Relaxed structures: amorphous Ta64Ba36 oxide

A learned potential made each cell by melting and quenching, and DFT then relaxed it at 0 K.

A cell of the glass, with its volume free (Ba12O67Ta22), relaxed in r2SCAN+rVV10:
101
Lattice="11.7641 0 0 0 11.7641 0 0 0 11.7641" pbc="T T T"
O 9.26 1.29 0.222
O 11.419 3.042 0.348
O 7.814 4.17 0.312
O 10.853 8.242 0.423
Ta 3.124 10.605 0.392
Ba 2.075 2.373 0.579
Ta 6.747 5.744 0.815
O 11.689 11.689 0.844
O 5.327 4.259 0.859
O 1.542 9.663 0.933
Ba 7.566 10.776 0.852
O 10.291 5.201 0.992
Ta 9.529 7.055 1.317
O 4.82 10.787 1.314
O 6.186 1.288 1.611
Ta 10.551 1.163 1.76
O 2.747 0.207 1.956
O 9.603 2.948 2.046
O 1.344 4.467 2.199
O 8.104 6.083 2.256
O 5.546 6.216 2.272
O 8.914 8.655 2.296
Ta 4.593 0.749 2.432
Ta 11.32 4.19 2.367
O 3.895 2.644 2.625
O 0.187 2.078 2.715
Ta 4.867 4.393 2.785
O 9.777 11.616 2.816
O 11.031 6.475 2.862
O 7.351 10.682 3.463
O 6.347 3.87 3.608
Ba 0.932 11.001 3.595
Ta 8.896 9.77 3.945
O 10.851 9.13 4.019
Ba 7.625 1.607 4.084
O 4.882 0.342 4.155
O 11.102 4.166 4.262
O 3.887 5.084 4.317
O 1.561 8.648 4.327
Ta 11.655 7.436 4.356
Ba 7.725 6.029 4.794
Ba 1.877 3.342 4.864
O 10.252 1.716 4.982
O 8.057 8.621 5.135
O 8.519 3.722 5.241
O 4.118 7.631 5.176
O 1.246 6.41 5.412
Ba 5.653 9.93 5.354
O 9.417 10.912 5.505
O 10.486 6.945 5.718
Ta 10.194 3.489 5.906
Ta 2.446 8.329 6.004
Ta 4.169 5.897 6.117
O 0.429 11.654 6.196
Ta 10.482 0.436 6.434
O 6.811 0.585 6.458
O 3.167 9.932 6.491
O 3.473 4.194 6.716
O 11.759 4.508 6.734
O 5.872 5.924 6.838
O 0.836 8.287 7.149
Ta 0.235 6.385 7.293
O 3.017 6.851 7.291
O 10.502 2.168 7.36
O 9.297 4.538 7.44
O 2.342 2.042 7.615
Ba 9.127 9.012 7.614
O 6.559 10.093 7.977
Ta 6.333 0.318 8.186
O 9.807 11.498 8.154
Ta 3.68 3.096 8.343
O 10.412 6.82 8.338
O 5.263 2.029 8.446
Ba 1.933 11.301 8.479
O 7.733 7.005 8.556
O 1.059 5.798 8.827
O 5.011 7.777 8.828
Ta 9.018 5.553 8.904
O 4.544 4.917 8.958
O 4.7 11.307 9.035
Ba 0.258 3.307 9.137
Ta 6.031 6.064 9.054
O 7.299 4.651 9.382
O 7.614 0.585 9.529
Ta 5.361 9.51 9.52
Ta 9.782 0.587 9.932
O 11.581 0.831 9.866
O 9.424 2.524 9.98
O 2.892 3.236 10.014
O 0.665 9.576 10.084
Ba 2.802 6.889 10.167
O 10.023 4.866 10.339
O 6.672 9.464 10.709
O 3.789 9.371 10.765
O 9.863 10.657 10.934
O 2.791 0.2 11.022
Ba 6.18 2.528 10.951
O 5.831 6.382 10.968
Ta 11.576 9.898 11.624
Ta 9.574 3.463 11.702
O 8.29 6.897 11.695

A cell of the glass, with its volume free (Ba12O67Ta22), relaxed in r2SCAN+rVV10:
101
Lattice="11.7224 0 0 0 11.7224 0 0 0 11.7224" pbc="T T T"
Ta 10.66 5.242 0.205
O 3.285 5.631 0.16
O 9.415 3.926 0.292
O 4.109 10.261 0.307
O 0.808 6.676 0.367
O 9.666 6.865 0.517
O 6.436 11.377 0.523
O 7.699 8.658 0.706
Ta 5.807 9.584 0.85
O 0.863 0.516 0.952
O 3.878 1.166 1.173
O 9.779 10.26 1.162
O 5.601 6.044 1.48
O 5.824 3.082 1.74
Ta 9.229 8.304 1.861
O 11.302 5.287 2.105
Ta 3.933 5.848 2.144
Ba 0.42 2.712 2.326
O 3.334 4.076 2.286
O 2.563 7.22 2.335
O 11.216 8.219 2.281
Ba 7.744 4.534 2.376
Ta 0.66 6.837 2.395
O 9.843 1.251 2.46
Ta 4.36 2.324 2.534
O 5.297 9.128 2.542
Ba 2.594 10.681 2.549
Ta 10.24 11.119 2.82
O 8.428 7.085 2.975
O 0.201 10.799 3.28
O 2.5 1.865 3.402
O 9.234 9.484 3.489
O 4.943 0.769 3.598
O 9.707 3.764 3.804
O 4.468 5.906 4.048
O 7.552 1.866 4.131
O 0.598 6.518 4.31
Ta 9.583 2.042 4.462
O 4.541 3.055 4.661
O 9.499 11.593 4.652
O 11.385 1.82 4.806
O 6.944 4.583 4.997
Ba 5.673 8.669 5.039
Ta 6.162 1.074 5.113
Ba 9.5 6.062 5.061
O 2.132 8.808 5.078
Ta 2.93 1.557 5.228
O 2.196 11.501 5.195
Ta 5.197 4.8 5.398
O 6.733 11.118 5.437
O 10.95 8.528 5.551
Ta 9.54 9.813 5.592
Ta 0.969 7.624 5.921
O 8.105 8.791 6.005
O 4.409 0.857 6.195
O 9.189 2.42 6.347
O 2.037 2.433 6.528
O 5.702 6.421 6.493
O 2.27 6.392 6.679
Ta 2.412 10.244 6.675
O 6.616 1.961 6.842
O 4.147 4.352 7.041
O 4.104 9.674 7.056
O 11.244 6.451 7.234
O 9.911 10.703 7.191
Ba 11.47 1.387 7.418
O 8.41 6.249 7.417
O 1.215 8.882 7.443
Ta 8.021 2.908 7.816
Ba 7.109 10.909 8.042
O 1.926 11.425 8.013
Ta 3.148 5.574 8.159
Ta 6.661 6.32 8.184
O 9.555 4.113 8.35
O 6.736 4.298 8.335
Ba 4.028 1.99 8.418
Ta 10.037 5.957 8.533
O 6.795 8.23 8.612
O 4.695 6.293 8.936
O 8.296 1.605 9.04
Ba 11.064 9.512 9.256
O 2.599 4.235 9.426
O 2.033 6.709 9.417
O 9.433 7.516 9.51
O 5.077 11.267 9.608
Ba 3.599 8.988 9.704
O 11.366 0.503 9.997
O 11.201 5.577 10.061
O 7.295 6.221 10.08
O 8.407 9.908 10.093
Ta 7.707 8.202 10.371
O 2.947 0.894 10.531
O 5.628 2.002 10.674
O 1.373 10.041 10.828
Ta 1.232 0.14 10.928
Ta 1.728 5.465 10.876
Ba 5.603 4.515 11.022
O 5.788 8.446 10.998
Ta 4.828 0.442 11.228
Ba 8.923 0.766 11.451
O 0.654 4.084 11.69

A cell of the glass, with its volume free (Ba13O68Ta22), relaxed in r2SCAN+rVV10:
103
Lattice="11.9145 0 0 0 11.9145 0 0 0 11.9145" pbc="T T T"
O 5.382 4.301 0.238
Ta 3.822 5.471 0.284
O 1.384 1.021 0.662
O 5.489 1.614 0.654
Ta 6.785 2.958 0.659
O 8.169 1.501 0.92
O 7.486 6.408 0.937
O 11.8 7.512 1.097
O 2.946 4.174 1.294
O 9.588 4.551 1.428
O 0.881 10.554 1.357
O 6.163 9.651 1.748
O 4.018 6.642 1.908
Ba 3.644 9.408 1.886
O 10.693 0.563 2.031
Ba 0.444 4.816 2.225
O 7.211 3.693 2.332
Ta 0.681 0.649 2.423
Ta 8.032 5.533 2.442
O 8.606 10.671 2.393
Ta 8.822 0.646 2.461
Ba 10.754 9.216 2.641
Ba 4.386 1.592 3.002
O 2.461 11.844 3.136
O 6.884 0.417 3.192
O 0.881 2.263 3.212
O 9.33 6.564 3.31
Ta 6.746 10.254 3.392
O 6.603 5.935 3.624
Ta 3.941 5.849 3.681
O 4.531 4.082 4.039
O 2.194 5.752 4.041
O 5.032 10.694 3.956
O 0.149 11.331 4.055
O 8.989 1.388 4.177
O 6.845 8.578 4.407
O 11.253 4.988 4.539
O 2.522 9.295 4.547
Ta 1.913 10.972 4.795
O 11.241 8.09 4.893
O 5.814 2.055 5.043
O 4.596 6.967 5.039
O 7.888 10.912 5.145
Ta 10.377 6.479 5.186
Ta 7.302 0.804 5.336
Ta 6.691 6.946 5.416
O 8.507 6.604 5.838
Ta 5.129 3.662 5.916
O 3.041 0.157 5.98
Ba 10.39 11.732 6.193
O 6.278 5.073 6.259
Ba 4.787 9.617 6.287
Ba 0.864 4.029 6.363
O 8.318 1.539 6.645
O 3.5 4.132 6.562
O 1.039 10.726 6.574
O 6.03 0.035 6.762
O 10.906 6.3 6.972
O 6.325 7.738 7.059
Ba 0.769 8.139 7.366
O 5.595 2.708 7.597
O 0.711 1.291 7.745
Ta 2.099 0.051 7.765
O 10.679 3.16 7.83
Ta 5.131 0.928 8.174
O 10.594 9.706 8.178
O 1.638 5.638 8.34
Ba 4.438 6.093 8.372
Ba 8.847 7.625 8.364
O 4.031 11.064 8.383
O 3.268 1.496 8.473
Ba 8.047 3.401 8.457
O 3.234 8.428 8.577
O 10.178 0.548 8.696
Ta 11.334 2.115 9.152
O 1.589 10.804 9.223
O 6.867 5.667 9.251
O 6.047 0.965 9.717
O 0.931 3.28 9.714
Ta 10.592 10.827 9.671
Ta 3.466 9.798 9.831
O 0.133 6.987 9.94
Ta 1.283 5.169 10.073
O 3.149 4.696 10.436
O 7.398 8.167 10.447
O 11.836 0.363 10.549
O 10.156 2.843 10.474
O 9.046 10.517 10.478
O 9.124 5.939 10.6
O 5 9.535 10.689
Ta 6.939 6.515 10.914
O 11.712 9.697 10.954
Ba 3.349 2.182 11.123
O 5.037 6.685 11.13
O 7.853 3.697 11.198
O 3.089 11.484 11.198
O 2.228 9.166 11.347
O 11.669 4.845 11.423
Ta 0.678 7.943 11.438
Ta 9.798 4.469 11.475
Ba 6.856 11.003 11.538
Ta 1.238 11.201 11.522
O 2.044 6.484 11.62

A cell of the glass, with its volume free (Ba12O67Ta22), relaxed in r2SCAN+rVV10:
101
Lattice="11.7372 0 0 0 11.7372 0 0 0 11.7372" pbc="T T T"
Ba 11.025 7.22 0.105
O 6.825 5.514 0.402
O 7.24 10.979 0.425
Ba 11.644 2.723 0.511
Ta 7.568 1.244 0.609
O 4.994 3.427 0.577
O 10.074 9.89 0.696
O 3.951 11.35 0.713
O 7.998 3.12 0.809
O 1.19 9.34 0.848
Ta 3.146 9.773 1.039
O 2.524 2.564 1.379
Ta 11.626 10.663 1.445
O 0.663 5.575 1.53
O 4.486 8.694 1.672
O 3.547 5.497 1.832
Ta 3.952 3.514 2.176
O 11.46 0.452 2.503
O 7.082 1.232 2.453
O 10.378 3.871 2.501
Ba 8.07 5.248 2.634
O 9.75 7.496 2.591
Ta 1.86 5.734 2.844
O 2.56 10.352 2.912
Ba 6.096 10.455 2.981
O 5.603 4.094 3.24
O 11.728 9.514 3.203
O 4.435 1.893 3.316
O 8.774 10.143 3.283
O 2.29 7.52 3.409
O 2.595 4.1 3.639
Ta 9.973 8.876 3.773
Ba 1.961 1.299 3.961
Ta 6.201 2.245 4.128
O 7.962 3.136 4.243
Ta 11.04 4.183 4.168
Ba 9.41 0.822 4.279
O 0.558 5.594 4.35
Ta 2.07 9.181 4.376
O 6.409 8.286 4.506
Ba 4.634 6.057 4.682
O 6.611 0.587 4.908
O 11.477 2.535 4.872
O 9.616 4.782 5.149
O 7.268 5.821 5.31
O 9.219 7.93 5.307
O 3.714 8.887 5.309
O 1.649 10.893 5.426
O 0.73 8.56 5.618
O 10.408 10.364 5.614
O 6.099 3.056 5.897
Ta 7.415 7.622 5.876
Ta 7.966 3.942 6.139
O 2.269 2.31 6.43
Ta 0.236 10.363 6.57
O 8.736 2.369 6.741
O 4.62 10.996 6.899
O 4.201 4.745 7.011
O 5.541 7.137 6.971
Ta 4.775 9.247 6.998
O 6.833 9.356 6.962
Ba 11 7.008 7.156
Ba 11.342 2.878 7.547
Ta 3.51 3.009 7.539
O 9.318 4.863 7.519
Ba 6.739 0.694 7.551
O 0.018 0.183 7.67
O 6.875 4.779 7.666
O 0.871 5.202 7.768
O 8.313 7.531 7.804
O 3.108 8.701 7.895
O 0.398 9.325 8.211
O 4.555 1.739 8.31
Ta 5.271 5.689 8.353
Ta 8.42 5.648 8.981
Ta 7.227 8.754 8.961
O 5.401 9.074 8.999
O 2.586 3.549 9.093
O 3.619 6.191 9.29
O 7.781 10.613 9.29
Ta 1.747 5.385 9.36
Ta 2.07 8.973 9.367
O 6.666 6.752 9.466
O 1.922 10.918 9.609
O 9.895 6.409 9.715
O 1.185 7.311 9.743
Ta 0.16 11.719 9.688
O 0.07 1.796 9.803
O 5.447 4.402 9.813
O 10.321 10.728 9.898
O 8.17 4.123 10.047
O 0.697 4.769 10.685
O 8.185 8.633 10.712
Ba 3.686 1.553 10.834
O 6.442 1.769 10.936
O 3.165 8.926 10.936
Ta 8.727 10.474 11.039
Ta 6.661 3.897 11.279
O 9.229 0.703 11.628
Ba 4.783 6.877 11.638
O 0.436 11.726 11.677

A cell of the glass, with its volume free (Ba13O68Ta22), relaxed in r2SCAN+rVV10:
103
Lattice="11.6143 0 0 0 11.6143 0 0 0 11.6143" pbc="T T T"
O 4.384 5.471 0.251
O 3.163 2.77 0.48
Ba 0.23 6.081 0.453
O 9.417 7.33 0.637
O 8.95 2.675 0.703
O 11.342 9.405 0.683
Ba 7.314 5.889 0.891
O 8.422 10.04 1.08
O 5.906 3.381 1.288
O 11.148 3.55 1.275
O 6.366 0.668 1.389
O 10.861 0.793 1.365
O 4.532 10.093 1.694
Ba 3.74 7.576 1.785
Ta 6.414 9.971 1.78
Ta 0.637 11.078 1.765
O 6.344 8.134 1.977
O 1.965 0.592 2.371
Ta 10.144 2.324 2.421
Ta 6.462 2.096 2.605
O 0.316 7.238 2.643
O 1.815 9.532 2.622
O 8.368 1.77 3.023
O 11.052 10.151 2.964
Ba 2.631 3.027 3.076
O 8.646 6.479 3.109
O 2.775 5.649 3.37
O 6.653 10.627 3.494
O 5.063 1.55 3.662
Ta 0.484 8.621 3.746
O 11.175 1.289 3.864
O 10.209 3.663 3.934
O 6.467 3.829 3.987
Ba 3.608 10.876 3.969
Ba 9.065 10.81 4.218
Ta 8.864 7.128 4.727
O 10.359 8.364 4.692
O 1.669 7.565 5.034
O 0.758 10.561 5.138
O 0.915 4.655 5.175
Ta 2.548 5.804 5.199
O 2.27 1.543 5.348
O 3.882 4.214 5.263
O 7.673 8.632 5.279
Ta 5.695 4.771 5.368
O 4.639 6.587 5.443
Ta 0.559 0.752 5.487
O 7.136 6.219 5.521
O 5.085 9.409 5.597
Ta 10.72 4.15 5.675
O 9.935 5.928 5.75
O 8.392 1.185 5.846
Ta 6.022 7.943 6.021
Ba 6.144 0.175 6.261
O 10.987 2.273 6.374
O 3.566 11.202 6.674
O 9.055 3.77 6.825
O 6.107 4.256 7.107
O 2.319 5.501 7.221
O 1.049 0.458 7.309
Ta 2.906 1.418 7.379
Ta 9.062 1.943 7.352
O 4.674 2.049 7.43
Ba 0.37 7.691 7.373
O 2.932 8.396 7.43
O 9.649 8.699 7.514
O 11.267 4.933 7.688
O 9.848 0.108 7.776
O 6.254 7.922 7.882
O 1.952 2.845 8.137
Ta 3.085 10.064 8.114
O 7.331 1.902 8.247
Ba 8.48 5.927 8.363
O 7.327 10.495 8.453
Ta 1.21 4.572 8.61
Ta 9.194 10.106 8.563
Ta 5.862 3.157 8.787
O 2.99 0.418 9.017
O 1.327 9.866 8.963
Ba 3.991 6.603 9.248
O 4.534 9.685 9.246
O 9.663 2.342 9.52
O 4.168 3.99 9.497
Ba 0.361 0.919 9.655
O 6.813 4.446 9.716
O 1.53 5.995 9.717
Ta 6.373 9.08 9.755
O 8.364 8.752 9.985
O 0.349 3.623 10.232
O 11.136 8.051 10.195
O 10.132 10.563 10.196
O 5.573 2.105 10.426
O 6.06 7.503 10.586
O 9.517 5.099 10.703
Ta 0.927 9.188 10.726
Ba 7.852 0.775 10.908
Ta 10.169 3.452 11
O 6.262 10.24 11.216
O 2.3 8.133 11.255
Ta 4.572 3.683 11.426
Ba 3.953 0.186 11.524
O 1.412 10.976 11.54
Ta 9.563 8.99 11.609

A cell of the glass, with its volume free (Ba12O67Ta22), relaxed in r2SCAN+rVV10:
101
Lattice="11.85 0 0 0 11.85 0 0 0 11.85" pbc="T T T"
O 10.588 4.603 0.084
O 1.688 9.422 0.152
Ta 7.734 0.58 0.326
O 6.795 2.093 0.671
O 3.313 5.714 0.824
Ba 10.09 7.069 1.14
O 3.69 11.153 1.294
O 6.15 4.56 1.693
Ba 10.823 11.302 1.655
O 7.907 11.712 2.012
O 7.92 6.927 2.189
O 11.73 8.718 2.222
O 3.171 8.47 2.273
Ba 5.953 9.714 2.304
O 3.77 1.919 2.387
Ta 3.478 6.493 2.43
O 5.288 7.13 2.641
Ta 6.693 5.784 2.885
Ta 1.486 8.965 3.012
O 1.66 10.847 2.985
Ta 3.282 0.332 3.085
O 0.006 1.319 3.085
O 1.605 6.683 3.055
Ba 6.441 2.021 3.269
Ba 10.349 3.403 3.31
O 3.795 5.05 3.647
O 10.826 6.18 3.658
O 4.849 11.644 3.855
O 7.85 4.536 3.954
O 11.045 10.784 4.166
O 8.67 1.747 4.458
Ta 0.297 0.345 4.628
O 0.671 4.177 4.562
Ta 0.541 5.962 4.578
O 7.135 8.963 4.618
O 2.278 0.747 4.741
O 6.006 5.958 4.929
O 1.432 8.59 4.902
O 5.314 3.197 5.262
O 4.382 8.215 5.294
Ta 4.262 4.647 5.491
O 11.07 1.469 5.749
O 2.53 6.225 5.678
Ta 6.258 7.817 5.686
Ta 8.099 5.007 5.828
Ba 9.896 9.05 5.762
O 9.788 4.425 5.882
Ta 9.052 1.206 6.195
O 8.011 6.86 6.279
Ta 2.743 7.968 6.278
O 11.794 6.312 6.407
O 0.533 11.004 6.425
O 3.026 3.691 6.584
O 9.215 11.305 6.637
Ba 4.288 1.177 6.8
O 7.143 1.431 6.878
O 3.226 10.032 6.996
Ba 0.163 3.415 7.213
O 4.811 5.428 7.202
O 7.423 4.219 7.385
O 6.084 8.51 7.419
O 1.248 8.396 7.618
O 9.383 2.208 7.816
Ta 1.549 10.586 7.847
O 3.7 7.666 7.975
O 10.388 7.961 8.143
Ta 11.819 6.921 8.226
O 5.447 11.014 8.279
O 1.972 0.452 8.426
Ta 3.429 4.68 8.436
Ta 7.299 2.501 8.478
O 1.793 5.587 8.526
Ta 4.509 9.309 8.524
O 5.525 2.848 8.739
O 10.945 5.237 9.005
O 2.739 3.026 9.139
Ba 6.564 6.408 9.16
O 0.21 10.251 9.222
Ba 10.168 0.213 9.349
O 8.35 10.052 9.254
O 7.397 0.821 9.719
O 0.064 2.241 9.658
O 3.055 9.95 9.725
Ta 6.803 10.783 9.682
O 8.245 3.523 9.934
O 4.319 5.237 9.946
O 5.668 9.045 9.982
Ta 1.748 1.729 10.216
O 0.366 7.378 10.236
Ta 9.664 4.715 10.337
O 8.758 6.246 10.619
O 3.618 0.697 10.667
Ta 0.31 9.168 10.765
Ba 1.328 5.104 11.223
O 1.2 0.017 11.287
Ta 2.89 11.023 11.444
O 10.588 9.432 11.585
O 6.639 10.899 11.6
O 9.512 0.828 11.736
O 1.965 2.742 11.72
Ba 4.622 3.239 11.814
